Relaxed structures from a DFT study of a free-standing (001) film of 3 cation layers cut from polar orthorhombic (Pca21) ZrO2; polar axis c, 1×2 cell, with 1 × (O²⁻ added on the positive face and O²⁻ taken off on the negative face) per 53 Å² cell

They can include metastable forms, forms that only their symmetry keeps from distorting, and reference structures, such as a clean host or a free molecule. Many lattices were held, and may come from another functional. Learned potentials proposed many of the starting structures, and made any amorphous part.

A film (24 O and 12 Zr atoms), relaxed in r2SCAN+rVV10:
36
Lattice="5.0622 0 0 0 10.5463 0 0 0 21.6" pbc="T T F"
O 3.115 9.089 6.99
O 3.176 1.465 7.28
O 0.113 6.497 7.303
O 0.266 3.666 7.724
Zr 2.21 10.436 8.057
Zr 4.159 7.914 8.183
Zr 3.871 2.703 8.616
Zr 0.997 5.322 8.629
O 0.656 9.191 8.628
O 2.619 6.739 9.214
O 2.525 4.021 9.404
O 3.119 9.392 9.609
O 2.352 1.305 9.761
O 0.045 6.901 9.943
O 4.815 1.701 10.184
O 0.049 4.352 10.209
Zr 1.53 8.263 10.493
Zr 1.335 2.801 10.898
Zr 3.735 5.687 11.005
Zr 3.65 0.262 11.189
O 0.25 9.601 11.342
O 2.152 6.726 11.914
O 2.692 4.098 11.978
O 2.593 9.211 12.102
O 2.197 1.464 12.315
O 0.252 3.46 12.719
O 4.618 6.095 12.73
O 4.502 0.86 13.109
Zr 1.015 10.098 13.333
Zr 3.558 2.733 13.357
Zr 1.424 5.219 13.379
Zr 3.227 7.951 13.736
O 0.023 8.548 13.936
O 2.416 3.724 14.524
O 2.22 6.482 14.61
O 2.434 9.556 14.6

A film (24 O and 12 Zr atoms), relaxed in r2SCAN+rVV10:
36
Lattice="5.0622 0 0 0 10.5463 0 0 0 21.3" pbc="T T F"
O 4.852 3.739 7.022
O 4.849 6.606 7.02
O 2.569 1.269 7.16
O 2.567 9.076 7.16
Zr 0.679 5.174 8.03
Zr 3.755 2.48 8.092
Zr 3.754 7.866 8.091
Zr 1.652 10.447 8.315
O 2.3 3.867 8.828
O 2.299 6.481 8.829
O 0.167 1.352 8.932
O 0.167 8.992 8.932
O 4.861 3.888 9.646
O 4.86 6.458 9.645
O 2.554 1.249 9.81
O 2.555 9.097 9.81
Zr 3.31 5.174 10.14
Zr 1.035 7.81 10.649
Zr 1.035 2.539 10.651
Zr 3.311 10.447 11.16
O 2.556 3.824 11.491
O 2.555 6.522 11.491
O 4.863 1.185 11.654
O 4.863 9.161 11.654
O 0.169 3.719 12.368
O 0.168 6.625 12.368
O 2.302 1.207 12.473
O 2.303 9.14 12.473
Zr 1.655 5.174 12.987
Zr 3.757 2.592 13.209
Zr 3.758 7.753 13.209
Zr 0.681 10.447 13.27
O 2.571 3.803 14.141
O 2.572 6.542 14.141
O 4.853 1.333 14.28
O 4.856 9.011 14.278

A film (24 O and 12 Zr atoms), relaxed in r2SCAN+rVV10:
36
Lattice="5.0622 0 0 0 10.5463 0 0 0 21.6" pbc="T T F"
O 2.904 1.557 6.991
O 2.813 8.84 7.094
O 0.19 6.832 7.547
O 0.117 10.111 7.654
Zr 2.018 10.483 7.832
O 0.252 3.82 7.933
Zr 3.768 2.655 8.344
Zr 4.283 8.411 8.308
Zr 0.961 5.522 8.764
O 2.672 4.073 9.369
O 2.401 1.343 9.509
O 2.474 6.679 9.634
O 2.756 9.37 9.575
O 4.787 1.873 10.012
O 4.945 6.965 10.107
O 0.192 9.547 10.192
O 0.368 4.565 10.621
Zr 1.414 2.713 10.704
Zr 3.822 0.226 10.894
Zr 1.46 8.161 10.853
Zr 3.638 5.526 10.972
O 2.693 3.911 11.947
O 2.317 1.369 12.059
O 2.788 9.301 12.077
O 2.273 6.637 12.233
O 4.764 0.635 12.747
O 0.387 8.607 12.791
O 0.233 3.197 12.902
O 4.578 5.975 12.974
Zr 1.248 4.865 13.171
Zr 3.688 7.888 13.339
Zr 3.403 2.503 13.506
Zr 1.548 10.375 13.464
O 2.49 4.079 14.471
O 2.452 1.155 14.609
O 2.577 8.839 14.58
